Relaxed crystal structures

Li7O2Br3 (I4/mmm), relaxed in PBE:
{"group": "I4/mmm", "cell": {"a": 3.962, "c": 21.839}, "sites": [["O", "4e", 0, 0, 0.0911], ["Li", "2a", 0, 0, 0], ["Li", "8g", 0, 0.5, 0.0923], ["Li", "4e", 0, 0, 0.178], ["Br", "2b", 0, 0, 0.5], ["Br", "4e", 0, 0, 0.3118]]}

Li3OCl (Pm-3m), relaxed in PBE:
{"group": "Pm-3m", "cell": {"a": 3.885}, "sites": [["O", "1a", 0, 0, 0], ["Li", "3d", 0.5, 0, 0], ["Cl", "1b", 0.5, 0.5, 0.5]]}

Li4OI2 (I4/mmm), relaxed in PBE:
{"group": "I4/mmm", "cell": {"a": 4.074, "c": 17.044}, "sites": [["O", "2a", 0, 0, 0], ["Li", "4c", 0, 0.5, 0], ["Li", "4e", 0, 0, 0.1088], ["I", "4e", 0, 0, 0.3593]]}

Li5OBr3 (P4/mmm), relaxed in PBE:
{"group": "P4/mmm", "cell": {"a": 3.939, "c": 9.638}, "sites": [["O", "1a", 0, 0, 0], ["Li", "2f", 0, 0.5, 0], ["Li", "2g", 0, 0, 0.1984], ["Br", "2h", 0.5, 0.5, 0.2169], ["Li", "1d", 0.5, 0.5, 0.5], ["Br", "1b", 0, 0, 0.5]]}

Li4OI2 (P4/mmm), relaxed in PBE:
{"group": "P4/mmm", "cell": {"a": 4.143, "c": 15.166}, "sites": [["O", "2g", 0, 0, 0.1347], ["Li", "1a", 0, 0, 0], ["Li", "4i", 0, 0.5, 0.1384], ["Li", "2g", 0, 0, 0.2579], ["I", "1c", 0.5, 0.5, 0], ["I", "2h", 0.5, 0.5, 0.2895], ["Li", "1d", 0.5, 0.5, 0.5], ["I", "1b", 0, 0, 0.5]]}

Li5OBr3 (Cmmm), relaxed in PBE:
{"group": "Cmmm", "cell": {"a": 7.259, "b": 11.699, "c": 3.938}, "sites": [["O", "2a", 0, 0, 0], ["Li", "2d", 0, 0, 0.5], ["Li", "8p", 0.2037, 0.1138, 0], ["Br", "2b", 0.5, 0, 0], ["Br", "4f", 0.25, 0.25, 0.5]]}

Li5OBr3 (P4/mmm), relaxed in PBE:
{"group": "P4/mmm", "cell": {"a": 6.26, "c": 3.947}, "sites": [["O", "1a", 0, 0, 0], ["Li", "1b", 0, 0, 0.5], ["Li", "4j", 0.2208, 0.2208, 0], ["Br", "1c", 0.5, 0.5, 0], ["Br", "2e", 0, 0.5, 0.5]]}

Li3OI (P63/mmc), relaxed in PBE:
{"group": "P6_3/mmc", "cell": {"a": 6.289, "c": 5.402}, "sites": [["O", "2a", 0, 0, 0], ["Li", "6h", 0.1209, 0.2418, 0.25], ["I", "2d", "1/3", "2/3", 0.75]]}

Li10O3I4 (C2/m), relaxed in PBE:
{"group": "C2/m", "cell": {"a": 15.366, "b": 6.017, "c": 8.202, "beta": 125.59}, "sites": [["O", "2a", 0, 0, 0], ["O", "4i", 0.2027, 0, 0.0795], ["Li", "4i", 0.0537, 0, 0.8426], ["Li", "8j", 0.1185, 0.1943, 0.1358], ["Li", "4e", 0.25, 0.25, 0], ["Li", "4i", 0.3257, 0, 0.3378], ["I", "4i", 0.4762, 0, 0.2286], ["I", "4i", 0.1898, 0, 0.5942]]}

Li5OBr3 (Imm2), relaxed in PBE:
{"group": "Imm2", "cell": {"a": 3.942, "b": 21.703, "c": 7.757}, "sites": [["O", "2a", 0, 0, 0.2436], ["O", "2a", 0, 0, 0.75], ["Li", "2a", 0, 0, -0.0024], ["Li", "2a", 0, 0, 0.4957], ["Li", "2b", 0, 0.5, 0.2389], ["Li", "2b", 0, 0.5, 0.7538], ["Li", "4d", 0, 0.0894, 0.2506], ["Li", "4d", 0, 0.0857, 0.744], ["Br", "4d", 0, 0.4036, -0.0002], ["Br", "4d", 0, 0.3975, 0.4903], ["Br", "4d", 0, 0.2297, 0.2445], ["Li", "4d", 0, 0.2752, 0.5469]]}

Li5OBr3 (Pmm2), relaxed in PBE:
{"group": "Pmm2", "cell": {"a": 3.896, "b": 4.067, "c": 10.282}, "sites": [["O", "1a", 0, 0, 0], ["Li", "1b", 0, 0.5, 0.9848], ["Li", "1c", 0.5, 0, -0.0154], ["Li", "1a", 0, 0, 0.1765], ["Li", "1a", 0, 0, 0.8034], ["Br", "1d", 0.5, 0.5, 0.2368], ["Br", "1d", 0.5, 0.5, 0.81], ["Li", "1b", 0, 0.5, 0.4288], ["Br", "1a", 0, 0, 0.5432]]}

Li11O2Br7 (I4/mmm), relaxed in PBE:
{"group": "I4/mmm", "cell": {"a": 3.934, "c": 44.118}, "sites": [["Br", "2a", 0, 0, 0], ["Li", "2b", 0, 0, 0.5], ["Li", "4e", 0, 0, 0.0659], ["O", "4e", 0, 0, 0.1093], ["Li", "8g", 0, 0.5, 0.1093], ["Li", "4e", 0, 0, 0.1525], ["Br", "4e", 0, 0, 0.2186], ["Li", "4e", 0, 0, 0.2794], ["Br", "4e", 0, 0, 0.343], ["Br", "4e", 0, 0, 0.4381]]}
